Relaxed structures from a DFT study of these cases:
- an O vacancy near the interface of amorphous Al2O3 on amorphous InGa3Zn2O8
- an O vacancy with added 2 H near the interface of amorphous Al2O3 on amorphous InGa3Zn2O8

They can include metastable forms and reference structures, such as a clean host or a free molecule. Learned potentials proposed many of the starting structures, and made any amorphous part.

A periodic cell (Al52Ga30H2In10O157Zn20), relaxed in r2SCAN:
271
Lattice="11 0 0 0 11 0 0 0 25.3497" pbc="T T T"
Ga 8.36 3.909 0.23
O 7.861 9.377 0.229
O 0.28 9.906 0.286
In 2.51 3.899 0.434
Zn 7.561 0.336 0.714
Zn 3.603 0.67 0.68
O 5.607 7.19 0.741
Ga 9.581 9.09 0.928
Ga 5.534 5.231 0.967
Ga 3.43 7.339 1.007
O 5.778 3.19 1.206
O 3.675 5.466 1.16
O 8.944 5.466 1.16
In 10.977 6.191 1.248
O 1.507 7.728 1.199
O 8.97 2.82 1.609
O 2.978 2.282 1.673
Zn 10.915 2.866 1.693
O 3.285 10.092 1.723
O 0.351 0.985 1.772
Zn 1.431 9.707 1.909
O 8.978 10.557 2.134
O 6.261 0.35 2.175
O 0.775 4.461 2.32
O 9.858 7.798 2.328
Ga 6.021 2.093 2.621
O 5.993 5.497 2.808
Zn 8.294 6.394 2.769
O 3.92 7.807 2.786
O 7.253 7.985 3.112
Ga 10.274 0.377 3.171
Zn 8.682 3.66 3.281
Ga 5.614 7.277 3.339
Ga 3.843 9.845 3.446
Ga 2.803 2.003 3.455
In 7.278 10.005 3.456
O 0.369 9.831 3.612
O 7.264 2.448 3.94
O 4.627 2.534 3.862
Zn 4.758 4.571 3.92
O 0.935 6.716 3.868
Ga 10.699 8.07 3.963
O 2.859 0.332 4.125
Ga 1.248 4.808 4.074
O 9.98 1.862 4.286
O 8.702 5.227 4.309
Zn 2.781 7.128 4.327
O 5.415 9.738 4.381
O 1.732 2.942 4.574
O 3.085 5.206 4.679
O 8.655 10.672 4.914
O 2.958 8.899 5.043
Zn 1.611 10.328 5.136
Ga 8.277 1.51 5.219
O 5.163 7.191 5.173
Ga 5.448 2.425 5.569
O 5.868 4.238 5.639
O 10.023 7.991 5.643
O 0.49 4.701 5.815
Zn 10.667 2.916 5.855
Ga 4.64 8.833 5.973
O 6.614 1.109 6.087
In 7.778 4.972 6.204
Zn 4.766 5.849 6.44
O 8.716 2.856 6.514
In 2.408 3.865 6.532
Zn 10.719 6.316 6.612
O 3.998 2.414 6.729
In 9.073 9.537 6.675
O 0.584 10.291 6.711
O 4.535 10.422 6.99
O 7.043 9.111 7.163
O 0.911 2.468 7.428
Ga 6.322 10.788 7.404
O 9.147 5.728 7.489
O 1.289 7.057 7.493
Zn 1.496 0.622 7.735
O 6.28 5.961 7.684
O 3.584 5.092 7.757
O 4.2 8.01 7.79
Ga 0.848 8.758 7.801
O 8.743 0.223 8.027
Ga 4.411 1.878 8.435
In 8.003 2.217 8.501
O 10.097 8.932 8.509
O 6.101 1.168 8.681
Zn 2.84 6.7 8.734
Ga 3.853 9.759 8.662
In 6.152 7.79 8.778
O 3.111 0.692 8.864
Ga 5.426 4.801 8.988
O 2.043 9.434 8.983
Ga 0.315 2.716 9.2
O 7.104 3.982 9.184
Zn 8.757 5.136 9.272
O 0.208 0.833 9.632
O 9.614 3.224 9.558
O 4.438 3.265 9.637
O 5.503 9.693 9.585
Ga 9.567 10.877 9.709
O 1.526 3.984 9.771
Ga 9.531 7.917 9.943
O 4.836 6.233 10.032
O 7.793 7.351 9.954
O 10.11 6.238 10.308
Zn 1.868 10.986 10.348
O 8.23 0.987 10.515
Zn 6.317 0.21 10.564
Ga 2.984 3.332 10.739
O 2.122 6.925 10.653
O 9.801 9.482 11.014
In 0.743 5.395 11.205
O 2.248 1.75 11.392
O 3 9.868 11.408
In 9.036 2.613 11.671
Zn 7.763 6.403 11.692
Ga 4.353 6.268 11.838
O 5.342 1.058 11.932
Ga 2.21 8.323 11.906
O 10.969 3.478 12.107
O 3.366 4.588 12.06
O 8.269 4.618 12.1
O 6.016 6.895 12.424
Zn 3.572 0.361 12.529
Ga 0.904 1.592 12.728
Ga 9.85 9.085 12.864
O 10.093 1.159 12.957
O 3.454 7.449 12.996
O 8.473 7.849 12.967
O 0.616 8.307 12.987
Ga 5.883 2.13 13.301
O 0.665 5.648 13.299
H 5.394 3.683 13.431
O 1.676 0.053 13.458
O 7.702 2.479 13.467
Ga 6.7 8.272 13.504
H 3.749 1.758 13.565
Zn 3.456 3.384 13.611
O 6.613 10.065 13.71
Al 8.085 4.207 13.783
Al 0.216 4.073 13.875
O 1.442 2.791 14.024
Al 0.715 7.069 14.288
O 9.777 9.956 14.49
O 9.622 3.988 14.616
Ga 9.625 0.82 14.736
O 7.498 5.576 14.754
Al 3.737 7.507 14.815
O 4.194 5.726 15.027
O 3.368 9.345 15.038
O 5.624 1.492 15.109
O 5.791 7.636 15.071
Al 1.979 10.5 15.071
Al 6.525 10.94 15.201
O 2.089 6.853 15.31
O 10.341 7.255 15.35
O 3.287 3.442 15.618
Al 5.857 5.806 15.582
Al 8.746 6.527 15.754
O 8.126 0.44 15.859
O 10.655 1.904 15.949
Al 1.56 2.525 15.859
O 0.867 4.304 15.852
Al 2.616 5.176 15.853
O 2.354 0.943 16.03
Al 10.016 8.954 16.013
O 8.297 8.245 16.099
O 0.733 9.662 16.061
Al 4.833 2.721 16.178
Al 9.906 3.589 16.409
O 5.894 4.131 16.4
O 5.794 9.885 16.417
Al 6.603 8.27 16.69
Al 4.122 9.441 16.653
O 9.058 5.196 16.91
O 8.202 2.89 16.964
O 4.133 7.729 17
O 6.766 6.389 17.121
Al 7.392 4.435 17.328
Al 8.058 1.231 17.466
O 2.672 5.348 17.61
O 4.418 1.968 17.675
O 3.015 10.223 17.672
O 1.664 2.59 17.783
Al 1.269 9.651 17.772
Al 2.799 1.042 17.922
Al 2.978 7.027 18.139
O 10.273 9.128 18.088
O 10.441 3.499 18.203
O 1.503 7.988 18.247
O 6.639 0.631 18.318
Al 1.307 4.374 18.35
O 6.905 8.572 18.421
O 9.466 0.825 18.465
Al 0.035 1.822 18.522
O 1.011 0.234 18.578
O 0.216 5.759 18.584
Al 9.555 5.09 18.949
Al 7.334 6.871 18.889
Al 10.852 7.463 18.951
O 7.601 4.804 19.053
O 9.082 6.898 19.056
Al 5.245 1.582 19.222
Al 9.551 10.258 19.337
Al 6.475 10.089 19.37
O 3.506 0.965 19.683
O 4.837 9.379 19.687
O 3.564 6.827 19.775
O 6.069 2.944 20.127
O 1.981 4.268 20.073
O 6.063 6.47 20.067
O 0.57 1.92 20.243
O 8.055 10.061 20.217
Al 1.083 0.173 20.477
Al 6.249 4.733 20.514
O 5.84 0.496 20.622
O 2.199 9.762 20.591
O 9.871 4.731 20.671
O 0.273 7.525 20.676
Al 5.01 7.85 20.653
Al 3.873 10.493 20.683
Al 3.038 5.522 20.817
O 10.534 10.346 20.767
Al 1.396 3.052 21.248
O 4.465 4.627 21.385
Al 6.669 1.855 21.485
Al 0.128 5.855 21.533
Al 1.821 8.17 21.537
O 6.35 8.57 21.653
O 1.886 6.267 21.923
O 3.681 8.209 21.895
Al 7.702 9.574 21.894
O 8.348 2.361 21.98
O 7.279 4.902 22.028
Al 8.969 4.237 22.152
O 1.104 0.423 22.273
O 2.775 2.471 22.257
O 0.486 3.991 22.397
O 4.013 10.949 22.484
Al 10.72 10.193 22.592
Al 4.218 3.421 22.666
O 9.195 9.068 22.72
O 5.712 2.486 22.845
O 9.864 6.053 22.767
O 7.2 0.102 22.86
Al 2.576 0.843 23.049
O 0.912 8.847 23.041
O 5.077 6.392 23.445
Al 8.528 1.361 23.465
Al 6.654 5.777 23.451
Al 4.29 7.915 23.496
Al 5.47 10.808 23.533
Al 9.321 7.487 23.557
O 10.035 0.486 23.878
O 9.322 3.791 23.95
Al 0.088 3.977 24.078
O 7.655 7.118 24.058
O 5.45 9.152 24.166
O 4.1 3.503 24.428
O 2.956 8.018 24.645
O 2.156 0.563 24.702
Al 5.758 2.612 24.769
O 6.691 4.585 24.831
Al 1.131 8.4 24.788
O 5.17 0.88 24.899
O 7.585 1.925 24.868
O 0.971 5.177 25.001
O 10.342 7.712 24.993
O 0.555 2.603 25.091
Al 6.647 8.201 25.082
Al 0.447 0.759 25.241

A periodic cell (Al52Ga30H2In10O157Zn20), relaxed in r2SCAN:
271
Lattice="11 0 0 0 11 0 0 0 25.3497" pbc="T T T"
Ga 8.363 3.91 0.234
O 7.858 9.377 0.231
O 0.276 9.906 0.285
In 2.511 3.898 0.433
Zn 7.554 0.334 0.72
Zn 3.602 0.672 0.679
O 5.608 7.189 0.744
Ga 9.577 9.091 0.932
Ga 5.534 5.229 0.969
Ga 3.426 7.336 1.004
O 5.774 3.19 1.21
O 3.675 5.465 1.159
O 8.944 5.466 1.168
O 1.505 7.726 1.201
In 10.978 6.189 1.259
O 8.978 2.823 1.611
O 2.98 2.284 1.674
Zn 10.921 2.865 1.694
O 3.279 10.092 1.715
O 0.349 0.983 1.772
Zn 1.425 9.71 1.907
O 8.97 10.56 2.135
O 6.254 0.353 2.182
O 0.78 4.456 2.329
O 9.854 7.8 2.333
Ga 6.021 2.098 2.628
O 5.991 5.497 2.808
Zn 8.292 6.402 2.773
O 3.913 7.808 2.779
O 7.247 7.99 3.114
Ga 10.267 0.383 3.171
Zn 8.69 3.677 3.277
Ga 5.607 7.279 3.328
Ga 3.833 9.847 3.437
Ga 2.804 2.007 3.455
In 7.268 10.009 3.463
O 0.359 9.831 3.602
O 4.626 2.534 3.873
O 7.274 2.463 3.929
Zn 4.754 4.573 3.918
O 0.92 6.706 3.872
Ga 10.694 8.072 3.97
O 2.857 0.335 4.118
Ga 1.245 4.797 4.086
O 9.989 1.866 4.292
O 8.705 5.239 4.314
Zn 2.769 7.124 4.312
O 5.4 9.739 4.379
O 1.741 2.935 4.589
O 3.081 5.205 4.686
O 8.646 10.687 4.911
O 2.926 8.902 5.024
Zn 1.593 10.349 5.12
Ga 8.275 1.527 5.208
O 5.14 7.195 5.157
Ga 5.431 2.435 5.587
O 5.862 4.241 5.634
O 10.036 8.01 5.657
O 0.492 4.686 5.828
Zn 10.665 2.903 5.886
Ga 4.599 8.831 5.957
O 6.608 1.123 6.079
In 7.774 4.975 6.207
Zn 4.759 5.852 6.424
O 8.712 2.86 6.512
In 2.408 3.853 6.546
Zn 10.71 6.308 6.604
In 9.09 9.583 6.681
O 0.532 10.319 6.672
O 4.007 2.423 6.773
O 4.503 10.431 6.966
O 7.059 9.155 7.166
Ga 6.277 10.803 7.373
O 0.917 2.461 7.464
O 9.152 5.718 7.491
O 1.299 7.049 7.462
O 6.29 5.974 7.648
Zn 1.509 0.598 7.733
Ga 0.822 8.749 7.724
O 3.604 5.079 7.767
O 4.188 8.014 7.753
O 8.806 0.258 8.054
Ga 4.414 1.914 8.495
In 8.01 2.222 8.503
O 10.102 8.916 8.492
Ga 3.834 9.759 8.639
O 6.103 1.163 8.685
Zn 2.838 6.701 8.706
In 6.172 7.801 8.739
O 3.122 0.714 8.889
O 2.006 9.515 8.852
Ga 5.416 4.819 8.964
Ga 0.333 2.728 9.243
O 7.095 3.993 9.15
Zn 8.753 5.138 9.276
O 9.616 3.225 9.569
O 5.478 9.668 9.557
O 0.206 0.868 9.717
O 4.468 3.287 9.71
Ga 9.572 10.902 9.746
O 1.577 3.95 9.849
O 4.855 6.315 9.948
O 7.802 7.359 9.944
Ga 9.538 7.921 9.931
Zn 1.851 0.011 10.324
O 10.109 6.24 10.307
Zn 6.335 0.146 10.526
O 8.205 0.977 10.546
O 2.095 6.9 10.632
Ga 3.043 3.357 10.874
O 9.825 9.487 11.013
In 0.714 5.369 11.216
O 2.911 9.77 11.281
O 2.361 1.738 11.484
In 9.027 2.611 11.701
Ga 4.386 6.425 11.735
Zn 7.796 6.416 11.705
Ga 2.138 8.271 11.896
O 5.263 0.761 11.961
O 3.485 4.747 12.034
O 10.97 3.435 12.086
O 8.297 4.63 12.119
O 6.038 7.008 12.363
Zn 3.538 0.156 12.465
Ga 0.952 1.592 12.749
Ga 9.85 9.117 12.875
O 10.122 1.129 12.994
O 3.464 7.504 12.979
O 8.492 7.879 12.967
O 0.596 8.293 13.004
H 4.298 2.561 13.205
Ga 5.807 1.891 13.275
O 7.537 2.459 13.341
O 0.569 5.616 13.31
O 1.832 0.053 13.466
Ga 6.733 8.304 13.517
Zn 4.288 4.167 13.705
H 5.971 4.35 13.707
Al 7.911 4.203 13.78
O 6.669 10.09 13.767
Al 0.142 4.015 13.873
O 1.354 2.747 14.072
Al 0.689 7.038 14.29
O 9.811 9.956 14.524
O 9.521 3.843 14.597
Ga 9.679 0.816 14.791
O 7.599 5.666 14.781
Al 3.745 7.527 14.809
O 4.209 5.737 15.026
O 5.568 1.438 15.123
O 5.806 7.635 15.066
O 3.411 9.347 15.06
Al 2.038 10.506 15.108
O 2.1 6.829 15.261
Al 6.55 10.931 15.268
O 10.378 7.265 15.413
Al 5.925 5.802 15.541
O 3.31 3.472 15.573
Al 1.604 2.539 15.837
Al 8.789 6.547 15.814
O 8.142 0.467 15.884
O 0.829 4.304 15.863
Al 2.569 5.157 15.851
O 2.407 0.96 16.037
O 10.667 1.864 16.051
O 8.326 8.266 16.136
Al 10.05 8.965 16.05
O 0.772 9.679 16.074
Al 4.816 2.725 16.182
Al 9.9 3.568 16.411
O 5.912 4.131 16.391
O 5.817 9.86 16.457
Al 6.632 8.252 16.71
Al 4.147 9.419 16.688
O 9.077 5.181 16.931
O 8.197 2.89 17.012
O 4.124 7.702 16.991
O 6.78 6.386 17.129
Al 7.394 4.439 17.346
Al 8.069 1.233 17.502
O 2.66 5.34 17.601
O 4.434 1.985 17.69
O 3.036 10.226 17.679
O 1.69 2.597 17.776
Al 1.296 9.652 17.788
Al 2.816 1.053 17.929
Al 2.979 7.007 18.142
O 10.292 9.132 18.092
O 10.456 3.498 18.214
O 1.515 7.983 18.249
O 6.642 0.62 18.329
Al 1.304 4.36 18.357
O 6.908 8.554 18.447
O 9.473 0.817 18.49
Al 0.047 1.813 18.485
O 1.029 0.235 18.575
O 0.231 5.759 18.601
Al 9.57 5.083 18.948
Al 7.342 6.856 18.912
Al 10.863 7.46 18.956
O 7.601 4.816 19.069
O 9.094 6.897 19.052
Al 5.256 1.579 19.233
Al 9.557 10.251 19.348
Al 6.479 10.078 19.386
O 3.519 0.965 19.688
O 4.835 9.375 19.687
O 3.571 6.815 19.776
O 6.081 2.939 20.138
O 1.987 4.264 20.078
O 6.066 6.467 20.089
O 0.578 1.919 20.225
O 8.063 10.056 20.226
Al 1.083 0.179 20.475
Al 6.25 4.728 20.528
O 5.847 0.489 20.633
O 2.199 9.764 20.591
O 9.871 4.734 20.675
O 0.275 7.53 20.681
Al 5.011 7.848 20.657
Al 3.875 10.491 20.687
Al 3.04 5.516 20.823
O 10.543 10.34 20.771
Al 1.394 3.046 21.246
O 4.469 4.622 21.392
Al 6.676 1.848 21.495
Al 0.13 5.855 21.534
Al 1.821 8.172 21.541
O 6.346 8.583 21.654
O 1.888 6.266 21.924
O 3.681 8.208 21.895
Al 7.705 9.576 21.903
O 8.354 2.359 21.988
O 7.283 4.897 22.038
Al 8.974 4.234 22.156
O 1.103 0.429 22.272
O 2.776 2.469 22.259
O 0.485 3.984 22.398
O 4.013 10.947 22.488
Al 10.724 10.194 22.595
Al 4.219 3.414 22.669
O 9.198 9.068 22.727
O 9.87 6.053 22.772
O 7.204 0.103 22.868
O 5.715 2.482 22.851
O 0.914 8.849 23.045
Al 2.576 0.842 23.051
O 5.08 6.394 23.447
Al 8.533 1.364 23.475
Al 6.656 5.775 23.456
Al 4.289 7.915 23.497
Al 5.47 10.807 23.535
Al 9.323 7.486 23.561
O 10.038 0.487 23.883
O 9.324 3.79 23.956
Al 0.09 3.978 24.081
O 7.656 7.119 24.06
O 5.449 9.151 24.169
O 4.102 3.5 24.43
O 2.953 8.014 24.644
O 2.155 0.562 24.703
Al 5.759 2.61 24.774
O 6.692 4.585 24.837
Al 1.128 8.398 24.791
O 5.174 0.877 24.903
O 7.586 1.926 24.875
O 0.969 5.178 25.008
O 10.341 7.711 24.999
O 0.561 2.604 25.093
Al 6.646 8.2 25.084
Al 0.447 0.759 25.242

A periodic cell (Al52Ga30H2In10O157Zn20, charge +2), relaxed in r2SCAN:
271
Lattice="11 0 0 0 11 0 0 0 25.3497" pbc="T T T"
Ga 8.344 3.897 0.228
O 7.854 9.381 0.221
O 0.272 9.903 0.287
In 2.509 3.9 0.425
Zn 7.525 0.324 0.714
Zn 3.599 0.677 0.681
O 5.588 7.188 0.709
Ga 9.571 9.095 0.924
Ga 5.533 5.233 0.958
Ga 3.43 7.333 1.004
O 5.791 3.197 1.21
O 3.674 5.46 1.17
O 8.923 5.46 1.152
In 10.959 6.188 1.242
O 1.503 7.717 1.2
O 8.963 2.821 1.618
O 2.985 2.293 1.675
Zn 10.909 2.879 1.683
O 3.281 10.114 1.741
O 0.357 1 1.751
Zn 1.438 9.68 1.894
O 8.957 10.552 2.146
O 6.247 0.354 2.197
O 0.755 4.472 2.336
O 9.841 7.794 2.322
Ga 6.012 2.1 2.624
Zn 8.272 6.42 2.741
O 5.992 5.513 2.803
O 3.915 7.823 2.785
Ga 10.279 0.388 3.122
O 7.228 8.006 3.114
Zn 8.651 3.704 3.254
Ga 5.598 7.283 3.344
Ga 2.793 2.014 3.451
Ga 3.843 9.881 3.458
In 7.264 10.017 3.481
O 0.346 9.828 3.576
O 4.619 2.555 3.87
Zn 4.729 4.586 3.878
O 0.911 6.724 3.909
O 7.245 2.471 3.96
Ga 10.668 8.077 3.96
Ga 1.233 4.822 4.083
O 2.849 0.357 4.15
O 9.993 1.836 4.27
O 8.714 5.263 4.289
Zn 2.763 7.146 4.311
O 5.395 9.804 4.437
O 1.726 2.947 4.585
O 3.08 5.217 4.686
O 2.919 8.919 5.04
O 8.589 10.692 4.978
Zn 1.551 10.334 5.076
Ga 8.301 1.543 5.2
O 5.137 7.24 5.176
Ga 5.472 2.485 5.557
O 5.881 4.292 5.619
O 10.032 8.042 5.658
Zn 10.732 2.874 5.81
O 0.508 4.69 5.847
Ga 4.574 8.864 5.979
O 6.655 1.226 6.187
In 7.803 5.013 6.175
Zn 4.788 5.862 6.405
O 8.771 2.89 6.485
In 2.435 3.875 6.52
Zn 10.738 6.34 6.563
In 9.103 9.603 6.722
O 0.552 10.336 6.676
O 4.036 2.436 6.752
O 4.492 10.459 7.025
O 7.071 9.2 7.25
O 0.958 2.39 7.416
O 1.323 7.07 7.449
Ga 6.273 10.835 7.363
O 9.16 5.796 7.469
Zn 1.714 0.582 7.578
O 6.299 6.018 7.663
Ga 0.84 8.766 7.72
O 3.632 5.09 7.759
O 4.191 8.052 7.799
O 8.861 0.281 8.149
In 7.994 2.229 8.414
Ga 4.456 1.927 8.465
O 10.124 8.87 8.49
O 6.115 1.139 8.744
Zn 2.854 6.712 8.675
Ga 3.85 9.772 8.712
In 6.159 7.837 8.763
O 2.007 9.583 8.841
O 3.128 0.781 8.924
Ga 5.423 4.845 8.93
Ga 0.333 2.676 9.144
O 7.103 3.992 9.104
Zn 8.755 5.127 9.191
O 9.629 3.236 9.497
O 4.501 3.303 9.685
O 5.436 9.666 9.704
O 1.531 3.94 9.771
Ga 9.518 7.904 9.908
Ga 9.533 10.941 9.858
O 0.131 0.96 9.982
O 4.832 6.293 9.98
O 7.768 7.394 9.976
Zn 1.8 0.028 10.285
O 9.986 6.204 10.436
Zn 6.286 0.197 10.592
O 2.008 6.954 10.56
O 8.166 1.008 10.675
Ga 3.012 3.344 10.732
O 9.781 9.462 11.033
In 0.736 5.388 11.162
O 2.869 9.809 11.291
O 2.42 1.773 11.515
In 9.18 2.637 11.558
Zn 7.84 6.335 11.635
Ga 4.412 6.327 11.769
Ga 2.138 8.27 11.858
O 5.22 0.94 12.047
O 3.342 4.707 11.981
O 0.035 3.487 12.116
O 8.168 4.439 12.099
O 6.08 6.772 12.444
Zn 3.512 0.171 12.459
Ga 0.968 1.633 12.717
O 3.48 7.484 12.922
Ga 9.835 9.032 12.869
O 10.127 1.236 13.025
O 8.502 7.761 12.99
O 0.612 8.312 13.013
Ga 5.699 2.056 13.343
H 5.05 3.495 13.281
O 0.677 5.655 13.288
O 1.799 0.105 13.492
Ga 6.731 8.187 13.498
Zn 3.395 3.922 13.714
O 6.609 9.986 13.691
O 7.465 2.602 13.845
Al 8.138 4.296 13.811
Al 0.271 4.077 13.896
O 1.574 2.837 14.001
Al 0.706 7.065 14.3
O 9.777 9.915 14.508
O 9.65 3.944 14.591
H 7.608 2.181 14.72
O 7.515 5.622 14.748
Al 3.75 7.506 14.743
Ga 9.751 0.746 14.78
O 4.175 5.668 14.928
O 3.401 9.321 15.044
O 5.44 1.387 15.078
O 5.756 7.598 15.057
Al 2.038 10.498 15.114
Al 6.474 10.853 15.178
O 2.114 6.859 15.286
O 10.352 7.239 15.391
O 3.289 3.462 15.648
Al 5.846 5.791 15.567
O 8.06 0.552 15.736
O 0.87 4.314 15.812
Al 8.742 6.542 15.803
O 10.711 1.9 15.938
Al 1.598 2.531 15.867
Al 2.571 5.21 15.914
O 2.404 0.961 16.037
O 8.288 8.255 16.107
Al 10.039 8.928 16.058
O 0.747 9.68 16.059
Al 4.795 2.698 16.212
O 5.905 4.093 16.33
Al 9.921 3.582 16.414
O 5.798 9.834 16.426
Al 6.597 8.227 16.72
Al 4.13 9.378 16.686
O 8.194 2.869 16.912
O 9.059 5.167 16.885
O 4.159 7.668 17.025
O 6.771 6.352 17.102
Al 7.391 4.42 17.318
Al 8.038 1.211 17.449
O 2.674 5.34 17.647
O 3.008 10.202 17.647
O 4.42 1.964 17.709
O 1.671 2.6 17.784
Al 1.272 9.634 17.785
Al 2.801 1.023 17.95
O 10.283 9.108 18.065
O 10.421 3.469 18.195
Al 2.993 7.016 18.188
O 1.506 7.961 18.234
O 6.634 0.595 18.294
O 9.473 0.788 18.393
Al 1.327 4.352 18.418
O 6.903 8.525 18.44
Al 0.035 1.806 18.52
O 1.022 0.233 18.563
O 0.216 5.722 18.571
Al 7.338 6.832 18.921
O 7.606 4.779 19.038
Al 9.556 5.058 18.966
O 9.09 6.87 19.032
Al 10.863 7.424 18.956
Al 5.249 1.546 19.248
Al 9.556 10.244 19.322
Al 6.468 10.047 19.399
O 3.503 0.923 19.691
O 4.812 9.346 19.653
O 3.562 6.804 19.816
O 6.081 2.906 20.137
O 1.984 4.258 20.113
O 6.053 6.429 20.07
O 0.57 1.914 20.233
O 8.07 10.065 20.199
Al 1.088 0.165 20.475
Al 6.229 4.693 20.54
O 5.851 0.455 20.613
O 2.176 9.734 20.564
O 9.875 4.714 20.678
O 0.281 7.488 20.673
Al 5.013 7.83 20.655
O 10.54 10.339 20.747
Al 3.857 10.435 20.695
Al 3.044 5.507 20.872
Al 1.388 3.027 21.274
O 4.469 4.589 21.393
Al 6.686 1.806 21.503
Al 1.816 8.159 21.546
Al 0.136 5.831 21.565
O 6.371 8.589 21.579
O 3.685 8.248 21.888
Al 7.716 9.586 21.885
O 8.359 2.356 21.975
O 7.275 4.888 22.029
O 1.894 6.269 21.96
Al 8.96 4.221 22.156
O 1.108 0.416 22.261
O 2.772 2.453 22.266
O 0.49 3.993 22.405
O 4.014 10.943 22.479
Al 10.718 10.191 22.588
Al 4.222 3.385 22.674
O 9.198 9.066 22.711
O 7.205 0.12 22.838
O 5.712 2.45 22.848
O 9.856 6.037 22.777
O 0.907 8.844 23.037
Al 2.577 0.825 23.052
Al 6.645 5.778 23.442
O 5.072 6.406 23.382
Al 8.55 1.385 23.477
Al 4.281 7.926 23.493
Al 5.472 10.819 23.529
Al 9.315 7.482 23.554
O 10.045 0.488 23.872
O 9.318 3.76 23.95
O 7.645 7.122 24.043
Al 0.081 3.976 24.086
O 5.462 9.154 24.134
O 4.106 3.492 24.431
O 2.952 8.023 24.646
O 2.157 0.549 24.701
Al 5.761 2.606 24.775
O 6.678 4.585 24.82
Al 1.123 8.394 24.786
O 5.181 0.87 24.913
O 7.584 1.924 24.875
O 0.963 5.178 25.006
O 10.335 7.711 24.991
O 0.568 2.605 25.087
Al 6.644 8.205 25.07
Al 0.451 0.757 25.236
